Relaxed surfaces of GaO3Al (P21/m)

Miller indices refer to the conventional cell with roughly a = 12.1 Å, b = 3.0 Å, c = 5.7 Å, beta = 103.9°. A slab's termination, or an adsorbate's site, needn't be the most stable one. Unless it was free, the lattice is the bulk crystal's, which may come from another functional.

A (100) slab (4 Al, 4 Ga and 12 O atoms), relaxed in RPBE:
20
Lattice="3.0305 0 0 0 5.8121 0 0 0 24.0575" pbc="T T F"
O 0.758 2.377 7.009
O 0.758 4.915 7.035
Ga 2.273 3.642 7.334
Ga 0.758 0.746 7.956
O 2.273 0.765 9.059
O 2.273 3.613 9.296
Al 0.758 3.65 10.253
Al 2.273 0.654 10.955
O 0.758 5.272 11.014
O 0.758 2.051 11.146
O 2.273 0.822 12.911
O 2.273 3.413 13.043
Al 0.758 2.218 13.102
Al 2.273 5.035 13.804
O 0.758 5.071 14.761
O 0.758 2.107 14.999
Ga 2.273 2.126 16.101
Ga 0.758 5.042 16.723
O 2.273 0.496 17.048
O 2.273 3.769 17.023

A (100) slab with F added as an adsorbate (8 Al, 1 F, 8 Ga and 24 O atoms, net moment 1 μB), relaxed in RPBE with the first 26 atoms held:
41
Lattice="-6.0609 0 0 -3.0305 -5.8121 0 0 0 24.0575" pbc="T T F"
O -5.303 -3.435 5.759
O -2.273 -3.435 5.759
O -5.303 -0.897 5.785
O -2.273 -0.897 5.785
Ga -6.819 -2.17 6.084
Ga -3.788 -2.17 6.084
Ga -8.334 -5.066 6.706
Ga -5.303 -5.066 6.706
O -6.819 -5.047 7.809
O -3.788 -5.047 7.809
O -6.819 -2.199 8.046
O -3.788 -2.199 8.046
Al -5.303 -2.162 9.003
Al -2.273 -2.162 9.003
Al -6.819 -5.158 9.705
Al -3.788 -5.158 9.705
O -5.303 -0.54 9.764
O -2.273 -0.54 9.764
O -5.303 -3.761 9.896
O -2.273 -3.761 9.896
O -6.819 -4.991 11.661
O -3.788 -4.991 11.661
O -6.819 -2.4 11.793
O -3.788 -2.4 11.793
Al -5.303 -3.594 11.852
Al -2.273 -3.594 11.852
Al -3.784 -0.773 12.569
Al -0.762 -0.773 12.569
O -5.303 -0.755 13.508
O -2.273 -0.735 13.506
O -5.303 -3.759 13.74
O -2.273 -3.71 13.742
Ga -6.823 -3.71 14.865
Ga -3.783 -3.71 14.865
Ga -5.303 -0.79 15.48
O -6.848 -5.335 15.796
O -3.759 -5.335 15.795
O -6.788 -2.067 15.76
O -3.818 -2.067 15.76
Ga -2.273 -0.794 16.17
F -2.273 -0.84 17.96

A (100) slab with F added as an adsorbate (8 Al, 1 F, 8 Ga and 24 O atoms, net moment 1 μB), relaxed in RPBE with the first 26 atoms held:
41
Lattice="-6.0609 0 0 -3.0305 -5.8121 0 0 0 24.0575" pbc="T T F"
O -5.303 -3.435 5.759
O -2.273 -3.435 5.759
O -5.303 -0.897 5.785
O -2.273 -0.897 5.785
Ga -6.819 -2.17 6.084
Ga -3.788 -2.17 6.084
Ga -8.334 -5.066 6.706
Ga -5.303 -5.066 6.706
O -6.819 -5.047 7.809
O -3.788 -5.047 7.809
O -6.819 -2.199 8.046
O -3.788 -2.199 8.046
Al -5.303 -2.162 9.003
Al -2.273 -2.162 9.003
Al -6.819 -5.158 9.705
Al -3.788 -5.158 9.705
O -5.303 -0.54 9.764
O -2.273 -0.54 9.764
O -5.303 -3.761 9.896
O -2.273 -3.761 9.896
O -6.819 -4.991 11.661
O -3.788 -4.991 11.661
O -6.819 -2.4 11.793
O -3.788 -2.4 11.793
Al -5.303 -3.594 11.852
Al -2.273 -3.594 11.852
Al -3.787 -0.776 12.542
Al -0.758 -0.776 12.542
O -5.303 -0.755 13.488
O -2.273 -0.721 13.487
O -5.303 -3.708 13.724
O -2.273 -3.705 13.783
Ga -6.772 -3.687 14.913
Ga -3.835 -3.687 14.913
Ga -2.273 -0.71 15.45
Ga -5.303 -0.832 15.451
O -6.881 -5.381 15.745
O -3.726 -5.381 15.745
O -6.881 -1.98 15.711
O -3.726 -1.98 15.711
F -5.303 -3.673 16.476

A (100) slab (8 Al, 8 Ga and 24 O atoms), relaxed in RPBE with the first 26 atoms held:
40
Lattice="-6.0609 0 0 -3.0305 -5.8121 0 0 0 24.0575" pbc="T T F"
O -5.303 -3.435 5.759
O -2.273 -3.435 5.759
O -5.303 -0.897 5.785
O -2.273 -0.897 5.785
Ga -6.819 -2.17 6.084
Ga -3.788 -2.17 6.084
Ga -8.334 -5.066 6.706
Ga -5.303 -5.066 6.706
O -6.819 -5.047 7.809
O -3.788 -5.047 7.809
O -6.819 -2.199 8.046
O -3.788 -2.199 8.046
Al -5.303 -2.162 9.003
Al -2.273 -2.162 9.003
Al -6.819 -5.158 9.705
Al -3.788 -5.158 9.705
O -5.303 -0.54 9.764
O -2.273 -0.54 9.764
O -5.303 -3.761 9.896
O -2.273 -3.761 9.896
O -6.819 -4.991 11.661
O -3.788 -4.991 11.661
O -6.819 -2.4 11.793
O -3.788 -2.4 11.793
Al -5.303 -3.594 11.852
Al -2.273 -3.594 11.852
Al -3.788 -0.777 12.553
Al -0.757 -0.777 12.553
O -5.303 -0.741 13.509
O -2.273 -0.741 13.51
O -5.303 -3.706 13.747
O -2.273 -3.706 13.747
Ga -6.818 -3.685 14.851
Ga -3.788 -3.685 14.851
Ga -5.303 -0.768 15.472
Ga -2.273 -0.769 15.471
O -6.819 -5.315 15.798
O -3.788 -5.315 15.797
O -6.818 -2.041 15.771
O -3.788 -2.041 15.771
